Relaxed structures from a DFT study of HCHO adsorbed on Si/Ti-terminated C54-TiSi2(131) (axes a < b < c)

They can include metastable forms and reference structures, such as a clean host or a free molecule. Learned potentials proposed many of the starting structures, and made any amorphous part.

A slab (CH2OSi48Ti24), relaxed in rev-vdW-DF2 with the first 36 atoms held:
76
Lattice="11.2998 0 0 -0.3276 9.7828 0 0 0 22.5" pbc="T T F"
Ti 2.534 0.134 6.02
Si -0.004 1.211 6
Si 8.731 2.317 6.04
Ti 6.192 3.394 6.02
Si 3.653 4.472 6
Si 1.088 5.578 6.04
Ti 9.849 6.655 6.02
Si 7.311 7.733 6
Si 4.746 8.839 6.04
Si 6.667 0.95 6.576
Si 4.103 2.057 6.615
Ti 1.564 3.134 6.596
Si 10.325 4.211 6.576
Si 7.76 5.317 6.615
Ti 5.221 6.395 6.596
Si 2.682 7.472 6.576
Si 0.117 8.578 6.615
Ti 8.879 9.656 6.596
Si 4.083 0.167 8.302
Si 1.518 1.274 8.342
Ti 10.279 2.351 8.322
Si 7.74 3.428 8.302
Si 5.175 4.535 8.342
Ti 2.636 5.612 8.322
Si 0.098 6.689 8.302
Si 8.832 7.796 8.342
Ti 6.294 8.873 8.322
Si 8.189 1.013 8.918
Ti 5.651 2.09 8.898
Si 3.112 3.168 8.878
Si 0.547 4.274 8.918
Ti 9.308 5.351 8.898
Si 6.769 6.428 8.878
Si 4.204 7.535 8.918
Ti 1.666 8.612 8.898
Si 10.427 9.69 8.878
Si 0.516 2.387 10.624
Ti 6.718 4.578 10.635
Si 4.177 5.661 10.618
Si 7.828 8.901 10.619
Si 5.585 0.262 10.681
Ti 3.041 1.329 10.683
Si 9.264 3.519 10.679
Si 1.618 6.785 10.697
Ti 10.362 7.849 10.681
Ti 9.726 1.04 11.212
Si 7.227 2.154 11.161
Si 4.618 3.265 11.241
Ti 2.099 4.301 11.182
Si 10.904 5.395 11.175
Si 3.233 8.669 11.185
Si 8.271 6.508 11.33
Ti 5.742 7.565 11.27
Si 0.619 9.777 11.287
Ti 7.125 0.346 12.864
Si 4.667 1.307 12.908
Ti 10.799 3.541 12.898
Si 8.318 4.543 12.888
Si 5.708 5.648 12.899
Ti 3.189 6.805 12.912
Si 0.721 7.802 12.944
Si 1.968 2.484 12.958
Si 9.24 8.97 12.953
Ti 2.533 0.018 13.449
Ti 6.22 3.251 13.436
Si 3.613 4.294 13.446
Si 11.243 1.022 13.482
Si 8.764 2.119 13.541
Si 1.14 5.362 13.5
Si 4.695 8.73 13.544
Ti 9.885 6.498 13.572
Si 7.102 7.717 13.623
O 9.038 6.664 15.2
C 7.709 7.102 15.385
H 7.077 6.285 15.775
H 7.685 7.951 16.092

A slab (CH2OSi48Ti24), relaxed in rev-vdW-DF2 with the first 36 atoms held:
76
Lattice="11.2998 0 0 -0.3276 9.7828 0 0 0 22.5" pbc="T T F"
Ti 2.534 0.134 6.02
Si -0.004 1.211 6
Si 8.731 2.317 6.04
Ti 6.192 3.394 6.02
Si 3.653 4.472 6
Si 1.088 5.578 6.04
Ti 9.849 6.655 6.02
Si 7.311 7.733 6
Si 4.746 8.839 6.04
Si 6.667 0.95 6.576
Si 4.103 2.057 6.615
Ti 1.564 3.134 6.596
Si 10.325 4.211 6.576
Si 7.76 5.317 6.615
Ti 5.221 6.395 6.596
Si 2.682 7.472 6.576
Si 0.117 8.578 6.615
Ti 8.879 9.656 6.596
Si 4.083 0.167 8.302
Si 1.518 1.274 8.342
Ti 10.279 2.351 8.322
Si 7.74 3.428 8.302
Si 5.175 4.535 8.342
Ti 2.636 5.612 8.322
Si 0.098 6.689 8.302
Si 8.832 7.796 8.342
Ti 6.294 8.873 8.322
Si 8.189 1.013 8.918
Ti 5.651 2.09 8.898
Si 3.112 3.168 8.878
Si 0.547 4.274 8.918
Ti 9.308 5.351 8.898
Si 6.769 6.428 8.878
Si 4.204 7.535 8.918
Ti 1.666 8.612 8.898
Si 10.427 9.69 8.878
Si 0.527 2.42 10.619
Si 4.16 5.645 10.637
Si 7.829 8.922 10.618
Si 5.607 0.246 10.667
Ti 3.051 1.302 10.662
Si 9.254 3.515 10.671
Ti 6.691 4.585 10.69
Si 1.598 6.786 10.688
Ti 10.353 7.86 10.681
Si 0.946 0.024 11.239
Ti 9.735 1.056 11.197
Si 7.237 2.131 11.161
Si 4.632 3.214 11.202
Si 10.845 5.412 11.163
Ti 5.753 7.562 11.203
Si 3.244 8.649 11.195
Si 8.246 6.536 11.277
Ti 2.079 4.338 11.385
Ti 7.122 0.282 12.886
Si 4.662 1.29 12.919
Si 1.991 2.382 12.938
Ti 10.799 3.541 12.889
Si 8.337 4.558 12.898
Si 0.621 7.881 12.867
Si 5.613 5.713 12.963
Ti 3.114 6.796 12.95
Si 9.271 9.024 12.964
Ti 6.252 3.219 13.394
Ti 9.81 6.558 13.426
Si 11.24 1.05 13.498
Si 8.762 2.102 13.512
Si 7.268 7.57 13.485
Si 4.758 8.608 13.507
Ti 2.224 9.771 13.452
Si 3.773 4.137 13.553
Si 0.902 5.522 13.553
O 2.153 6 14.739
C 3.012 4.908 15.176
H 2.41 4.182 15.75
H 3.788 5.341 15.827

A slab (CH2OSi48Ti24), relaxed in rev-vdW-DF2 with the first 36 atoms held:
76
Lattice="11.2998 0 0 -0.3276 9.7828 0 0 0 22.5" pbc="T T F"
Ti 2.534 0.134 6.02
Si -0.004 1.211 6
Si 8.731 2.317 6.04
Ti 6.192 3.394 6.02
Si 3.653 4.472 6
Si 1.088 5.578 6.04
Ti 9.849 6.655 6.02
Si 7.311 7.733 6
Si 4.746 8.839 6.04
Si 6.667 0.95 6.576
Si 4.103 2.057 6.615
Ti 1.564 3.134 6.596
Si 10.325 4.211 6.576
Si 7.76 5.317 6.615
Ti 5.221 6.395 6.596
Si 2.682 7.472 6.576
Si 0.117 8.578 6.615
Ti 8.879 9.656 6.596
Si 4.083 0.167 8.302
Si 1.518 1.274 8.342
Ti 10.279 2.351 8.322
Si 7.74 3.428 8.302
Si 5.175 4.535 8.342
Ti 2.636 5.612 8.322
Si 0.098 6.689 8.302
Si 8.832 7.796 8.342
Ti 6.294 8.873 8.322
Si 8.189 1.013 8.918
Ti 5.651 2.09 8.898
Si 3.112 3.168 8.878
Si 0.547 4.274 8.918
Ti 9.308 5.351 8.898
Si 6.769 6.428 8.878
Si 4.204 7.535 8.918
Ti 1.666 8.612 8.898
Si 10.427 9.69 8.878
Si 0.515 2.399 10.639
Si 4.172 5.646 10.629
Si 7.831 8.905 10.618
Si 5.603 0.254 10.68
Ti 3.048 1.334 10.687
Si 9.263 3.522 10.68
Ti 6.708 4.59 10.677
Si 1.621 6.781 10.679
Ti 10.36 7.85 10.666
Ti 9.725 1.043 11.193
Si 7.231 2.148 11.172
Ti 2.088 4.309 11.219
Si 10.888 5.412 11.179
Ti 5.748 7.546 11.213
Si 3.22 8.68 11.228
Si 0.941 0.008 11.261
Si 4.613 3.26 11.28
Si 8.269 6.524 11.286
Ti 7.157 0.292 12.877
Si 4.677 1.264 12.915
Ti 10.791 3.561 12.899
Si 8.342 4.543 12.902
Ti 3.168 6.793 12.909
Si 0.668 7.826 12.858
Si 1.966 2.495 12.998
Si 5.669 5.7 12.954
Si 9.314 9.002 12.976
Ti 6.217 3.242 13.443
Ti 9.872 6.526 13.446
Si 4.888 8.611 13.439
Si 11.233 1.074 13.469
Si 8.76 2.109 13.517
Si 3.649 4.295 13.49
Si 1.098 5.4 13.517
Si 7.333 7.576 13.487
Ti 2.515 0.011 13.555
H 3.269 7.027 14.976
C 3.79 8.042 15.003
O 2.85 9.071 15.153
H 4.449 7.942 15.884

A slab (CH2OSi48Ti24), relaxed in rev-vdW-DF2 with the first 36 atoms held:
76
Lattice="11.2998 0 0 -0.3276 9.7828 0 0 0 22.5" pbc="T T F"
Ti 2.534 0.134 6.02
Si -0.004 1.211 6
Si 8.731 2.317 6.04
Ti 6.192 3.394 6.02
Si 3.653 4.472 6
Si 1.088 5.578 6.04
Ti 9.849 6.655 6.02
Si 7.311 7.733 6
Si 4.746 8.839 6.04
Si 6.667 0.95 6.576
Si 4.103 2.057 6.615
Ti 1.564 3.134 6.596
Si 10.325 4.211 6.576
Si 7.76 5.317 6.615
Ti 5.221 6.395 6.596
Si 2.682 7.472 6.576
Si 0.117 8.578 6.615
Ti 8.879 9.656 6.596
Si 4.083 0.167 8.302
Si 1.518 1.274 8.342
Ti 10.279 2.351 8.322
Si 7.74 3.428 8.302
Si 5.175 4.535 8.342
Ti 2.636 5.612 8.322
Si 0.098 6.689 8.302
Si 8.832 7.796 8.342
Ti 6.294 8.873 8.322
Si 8.189 1.013 8.918
Ti 5.651 2.09 8.898
Si 3.112 3.168 8.878
Si 0.547 4.274 8.918
Ti 9.308 5.351 8.898
Si 6.769 6.428 8.878
Si 4.204 7.535 8.918
Ti 1.666 8.612 8.898
Si 10.427 9.69 8.878
Ti 3.036 1.321 10.64
Si 0.525 2.383 10.601
Si 4.168 5.654 10.624
Si 7.824 8.91 10.638
Si 5.623 0.238 10.652
Si 9.265 3.524 10.689
Ti 6.706 4.589 10.695
Si 1.612 6.786 10.678
Ti 10.352 7.861 10.683
Ti 9.734 1.038 11.224
Si 7.212 2.141 11.208
Ti 2.082 4.313 11.212
Si 10.882 5.434 11.168
Ti 5.732 7.555 11.227
Si 3.239 8.669 11.182
Si 0.949 0.007 11.298
Si 4.59 3.269 11.253
Si 8.258 6.519 11.3
Si 4.576 1.263 12.736
Ti 10.887 3.586 12.839
Ti 3.16 6.797 12.877
Si 0.692 7.803 12.918
Si 9.318 8.962 12.944
Ti 7.084 0.363 13.023
Si 2.032 2.475 12.97
Si 8.334 4.487 12.968
Si 5.637 5.708 13
Si 0.068 1.071 13.513
Si 9.053 2.113 13.511
Ti 6.175 3.134 13.489
Si 3.637 4.328 13.505
Si 1.121 5.409 13.537
Ti 9.859 6.515 13.45
Si 7.255 7.593 13.497
Si 4.734 8.633 13.531
Ti 2.215 9.774 13.456
O 6.744 1.649 14.704
C 8.121 1.647 15.147
H 8.367 0.69 15.64
H 8.303 2.459 15.873

A slab (CH2OSi48Ti24), relaxed in rev-vdW-DF2 with the first 36 atoms held:
76
Lattice="11.2998 0 0 -0.3276 9.7828 0 0 0 22.5" pbc="T T F"
Ti 2.534 0.134 6.02
Si -0.004 1.211 6
Si 8.731 2.317 6.04
Ti 6.192 3.394 6.02
Si 3.653 4.472 6
Si 1.088 5.578 6.04
Ti 9.849 6.655 6.02
Si 7.311 7.733 6
Si 4.746 8.839 6.04
Si 6.667 0.95 6.576
Si 4.103 2.057 6.615
Ti 1.564 3.134 6.596
Si 10.325 4.211 6.576
Si 7.76 5.317 6.615
Ti 5.221 6.395 6.596
Si 2.682 7.472 6.576
Si 0.117 8.578 6.615
Ti 8.879 9.656 6.596
Si 4.083 0.167 8.302
Si 1.518 1.274 8.342
Ti 10.279 2.351 8.322
Si 7.74 3.428 8.302
Si 5.175 4.535 8.342
Ti 2.636 5.612 8.322
Si 0.098 6.689 8.302
Si 8.832 7.796 8.342
Ti 6.294 8.873 8.322
Si 8.189 1.013 8.918
Ti 5.651 2.09 8.898
Si 3.112 3.168 8.878
Si 0.547 4.274 8.918
Ti 9.308 5.351 8.898
Si 6.769 6.428 8.878
Si 4.204 7.535 8.918
Ti 1.666 8.612 8.898
Si 10.427 9.69 8.878
Si 0.528 2.409 10.617
Si 9.246 3.504 10.647
Ti 6.712 4.568 10.631
Si 4.166 5.642 10.644
Si 7.824 8.919 10.623
Si 5.596 0.254 10.676
Ti 3.038 1.331 10.704
Si 1.606 6.787 10.685
Ti 10.361 7.857 10.702
Ti 9.732 1.052 11.204
Si 7.229 2.134 11.17
Si 4.654 3.226 11.177
Si 10.837 5.402 11.15
Ti 5.741 7.569 11.219
Si 3.241 8.658 11.197
Si 0.944 0.019 11.278
Si 8.24 6.53 11.27
Ti 2.065 4.342 11.376
Ti 7.121 0.286 12.882
Si 4.672 1.286 12.934
Ti 10.763 3.511 12.853
Si 8.336 4.532 12.853
Si 5.776 5.679 12.867
Si 0.678 7.819 12.924
Si 1.972 2.437 13.027
Ti 3.166 6.746 12.961
Si 9.276 9.018 12.975
Ti 6.235 3.241 13.417
Ti 9.792 6.539 13.41
Si 11.242 1.044 13.508
Si 8.752 2.091 13.528
Si 3.793 4.169 13.468
Si 7.277 7.617 13.505
Si 4.731 8.646 13.499
Ti 2.228 9.774 13.454
Si 0.871 5.456 13.608
O 3.401 5.418 14.689
C 2.037 5.423 15.182
H 1.859 4.508 15.772
H 1.916 6.3 15.837
